Relaxed structures: Pmmn RuB2(100) on Fm-3m Cu(110)

4 cells of RuB2(100) on 8 of Cu(110), with [011] along [1-1-1]; the film is strained by +0.8% and −4.7% in the plane and +1.3% along its normal. The learned potential PET-MAD placed the film on the substrate, for up to three pairs of terminations. DFT then relaxed up to 6 Å on each side of the interface, with the rest of the substrate held and the rest of the film rigid, and the same atoms of each slab alone.

The interface (64 B, 80 Cu and 32 Ru atoms), relaxed in r2SCAN+rVV10:
176
Lattice="5.0479 3.5694 0 -5.0479 10.7081 0 0 0 35.84" pbc="T T F"
Cu 1.266 1.783 6.565
Cu -1.258 5.352 6.565
Cu 1.266 5.352 6.565
Cu 3.789 5.352 6.565
Cu -3.782 8.922 6.565
Cu -1.258 8.921 6.565
Cu 1.266 8.921 6.565
Cu -1.258 12.491 6.565
Cu 0.004 3.568 7.701
Cu 2.528 3.568 7.701
Cu -2.52 7.137 7.701
Cu 0.004 7.137 7.701
Cu 2.528 7.137 7.701
Cu -5.044 10.706 7.701
Cu -2.52 10.706 7.701
Cu 0.004 10.706 7.701
Cu 1.267 1.785 8.998
Cu -1.257 5.354 8.998
Cu 1.267 5.354 8.998
Cu 3.791 5.354 8.998
Cu -3.781 8.924 8.998
Cu -1.257 8.924 8.998
Cu 1.267 8.924 8.998
Cu -1.257 12.493 8.998
Cu 0.001 0 10.233
Cu 0.001 3.569 10.233
Cu 2.525 3.569 10.233
Cu -2.523 7.139 10.233
Cu 0.001 7.139 10.233
Cu 2.525 7.139 10.233
Cu -2.523 10.708 10.233
Cu 0.001 10.708 10.233
Cu 1.262 1.785 11.471
Cu -1.262 5.354 11.471
Cu 1.262 5.354 11.471
Cu 3.786 5.354 11.471
Cu -3.786 8.924 11.471
Cu -1.262 8.924 11.471
Cu 1.262 8.924 11.471
Cu -1.262 12.493 11.471
Cu -0.001 7.15 12.665
Cu 2.526 7.122 12.668
Cu -2.534 7.165 12.73
Cu 0.005 3.538 12.757
Cu 2.529 3.536 12.756
Cu -5.029 10.689 12.797
Cu -2.541 10.746 12.767
Cu -0.008 10.752 12.764
Cu 1.263 5.338 13.922
Cu -1.258 5.36 13.871
Cu 1.24 8.931 13.911
Cu -1.303 8.976 13.932
Cu 3.817 5.304 13.982
Cu 1.247 1.799 14.113
Cu -3.782 8.918 14.111
Cu -1.252 12.52 14.073
Cu 2.599 7.147 15.052
Cu -0.082 7.188 15.054
Cu -2.65 7.073 15.219
Cu 0.072 3.601 15.332
Cu 2.546 3.586 15.333
Cu -2.556 10.811 15.3
Cu -4.95 10.602 15.43
Cu -0.068 10.676 15.355
Cu -1.265 5.402 16.249
Cu 1.283 5.597 16.323
Cu -1.587 8.865 16.311
Cu 3.986 5.298 16.405
Cu 1.239 8.773 16.38
Cu -1.26 12.508 16.673
Cu 1.332 1.953 16.868
Cu -3.91 8.448 17.116
Cu 2.916 7.061 17.44
Cu -0.327 7.266 17.479
Cu 2.463 4.137 17.83
Cu -2.632 10.517 17.775
Cu -0.247 10.012 17.899
Cu -0.007 0.172 18.041
Cu 0.049 4.903 18.253
Cu -2.499 5.76 18.331
B 1.712 1.221 19.137
B 3.044 5.738 19.205
B -4.066 9.398 19.176
B 0.624 11.217 19.241
B -0.237 8.421 19.299
Ru -1.203 12.392 19.334
Ru 0.045 2.594 19.397
B 2.182 2.907 19.371
B -1.587 3.966 19.355
B -0.779 6.663 19.384
Ru -2.378 8.114 19.392
Ru 1.334 7.069 19.493
Ru 1.788 4.58 20.629
B 3.409 3.233 20.705
B -0.399 4.153 20.739
B 3.861 5.047 20.694
B -2.902 9.556 20.738
Ru -0.689 10.028 20.668
B 1.404 10.476 20.695
B -2.436 11.322 20.684
Ru -1.992 5.53 20.844
B 0.1 5.944 20.781
B 0.891 8.654 20.76
Ru -4.535 10.867 20.75
B 1.74 1.283 22.166
Ru 0.036 2.611 22.224
B 2.224 3.082 22.168
B -1.573 3.96 22.213
B 2.993 5.733 22.162
B -0.779 6.66 22.228
Ru -2.471 7.992 22.228
B -0.289 8.466 22.175
B -4.078 9.345 22.183
B 0.491 11.113 22.171
Ru -1.215 12.43 22.208
Ru 1.301 7.079 22.271
B 3.387 3.26 23.636
B -0.398 4.151 23.649
Ru 1.784 4.619 23.614
B 3.87 5.063 23.637
Ru -0.736 9.986 23.627
B 1.353 10.429 23.64
Ru -4.521 10.876 23.647
B -2.434 11.322 23.637
Ru -1.994 5.519 23.672
B 0.092 5.954 23.664
B 0.869 8.63 23.655
B -2.922 9.519 23.65
B 1.734 1.292 25.105
Ru 0.027 2.619 25.105
B 2.217 3.079 25.104
B -1.569 3.971 25.104
B 2.996 5.753 25.105
B -0.79 6.646 25.105
Ru 1.29 7.08 25.105
Ru -2.496 7.973 25.105
B -0.307 8.433 25.104
B -4.093 9.325 25.104
B 0.472 11.107 25.105
Ru -1.234 12.435 25.105
Ru 1.78 4.624 26.502
Ru -2.006 5.517 26.502
Ru -0.744 9.978 26.502
Ru -4.53 10.871 26.502
B 3.379 3.264 26.56
B -0.407 4.157 26.56
B 3.855 5.048 26.559
B 0.069 5.941 26.559
B 0.855 8.618 26.56
B -2.931 9.511 26.56
B 1.331 10.403 26.559
B -2.454 11.295 26.559
B 1.709 1.302 28.035
B 2.179 3.055 28.015
B -1.607 3.947 28.015
B 2.971 5.764 28.035
B -0.815 6.656 28.035
B -0.345 8.409 28.015
B -4.131 9.302 28.015
B 0.447 11.118 28.035
Ru -0.004 2.615 28.069
Ru 1.258 7.077 28.069
Ru -2.528 7.969 28.069
Ru -1.266 12.431 28.069
Ru 1.766 4.601 29.264
Ru -2.02 5.494 29.264
Ru -0.758 9.955 29.264
Ru -4.544 10.848 29.264
B 3.402 3.323 29.356
B -0.384 4.215 29.356
B 3.827 4.976 29.378
B 0.041 5.869 29.378
B 0.878 8.677 29.356
B -2.908 9.569 29.356
B 1.303 10.331 29.378
B -2.483 11.223 29.378

The strained slab of Pmmn RuB2(100) alone (64 B and 32 Ru atoms), relaxed in r2SCAN+rVV10:
96
Lattice="5.0479 3.5694 0 -5.0479 10.7081 0 0 0 23.04" pbc="T T F"
B 1.795 1.362 6.482
B 2.225 3.035 6.505
B -1.561 3.928 6.504
B 3.057 5.823 6.483
B -0.729 6.716 6.483
B -0.299 8.39 6.505
B -4.085 9.282 6.504
B 0.533 11.177 6.483
Ru 0.077 2.646 6.643
Ru 1.339 7.108 6.643
Ru -2.447 8 6.643
Ru -1.185 12.462 6.643
Ru 1.799 4.644 7.774
Ru -1.987 5.536 7.774
Ru -0.725 9.998 7.774
Ru -4.511 10.89 7.774
B 3.423 3.306 7.875
B -0.363 4.198 7.875
B 3.899 5.068 7.854
B 0.113 5.96 7.853
B 0.899 8.66 7.875
B -2.887 9.553 7.874
B 1.375 10.422 7.854
B -2.411 11.314 7.853
B 1.744 1.302 9.314
B 2.229 3.108 9.312
B -1.557 4.001 9.312
B 3.006 5.764 9.314
B -0.78 6.657 9.314
B -0.295 8.462 9.312
B -4.081 9.355 9.312
B 0.482 11.118 9.314
Ru 0.045 2.632 9.391
Ru 1.307 7.094 9.391
Ru -2.479 7.986 9.391
Ru -1.217 12.448 9.391
B 3.377 3.28 10.786
B -0.409 4.173 10.786
Ru 1.778 4.642 10.763
B 3.864 5.084 10.783
Ru -2.008 5.534 10.763
B 0.078 5.976 10.783
B 0.853 8.634 10.786
B -2.933 9.527 10.786
Ru -0.746 9.996 10.763
B 1.34 10.438 10.783
Ru -4.532 10.888 10.763
B -2.446 11.331 10.783
B 1.717 1.304 12.24
Ru 0.01 2.631 12.24
B 2.199 3.092 12.24
B -1.587 3.984 12.24
B 2.979 5.766 12.24
B -0.807 6.658 12.24
Ru 1.272 7.093 12.24
Ru -2.514 7.986 12.24
B -0.325 8.446 12.24
B -4.11 9.338 12.24
B 0.455 11.12 12.24
Ru -1.252 12.447 12.24
Ru 1.763 4.637 13.637
Ru -2.023 5.529 13.637
Ru -0.761 9.991 13.637
Ru -4.547 10.883 13.637
B 3.362 3.277 13.696
B -0.424 4.169 13.696
B 3.838 5.061 13.695
B 0.052 5.954 13.695
B 0.838 8.631 13.696
B -2.948 9.523 13.696
B 1.314 10.415 13.695
B -2.472 11.308 13.695
B 1.692 1.315 15.17
Ru -0.021 2.628 15.204
B 2.162 3.068 15.15
B -1.624 3.96 15.15
B 2.954 5.776 15.17
B -0.832 6.669 15.17
Ru 1.241 7.09 15.204
Ru -2.545 7.982 15.204
B -0.362 8.422 15.15
B -4.148 9.314 15.15
B 0.43 11.13 15.17
Ru -1.283 12.444 15.204
Ru 1.749 4.614 16.4
Ru -2.037 5.506 16.4
Ru -0.775 9.968 16.4
Ru -4.561 10.86 16.4
B 3.385 3.336 16.492
B -0.401 4.228 16.492
B 3.81 4.989 16.514
B 0.024 5.881 16.514
B 0.861 8.69 16.492
B -2.925 9.582 16.492
B 1.286 10.343 16.514
B -2.5 11.236 16.514
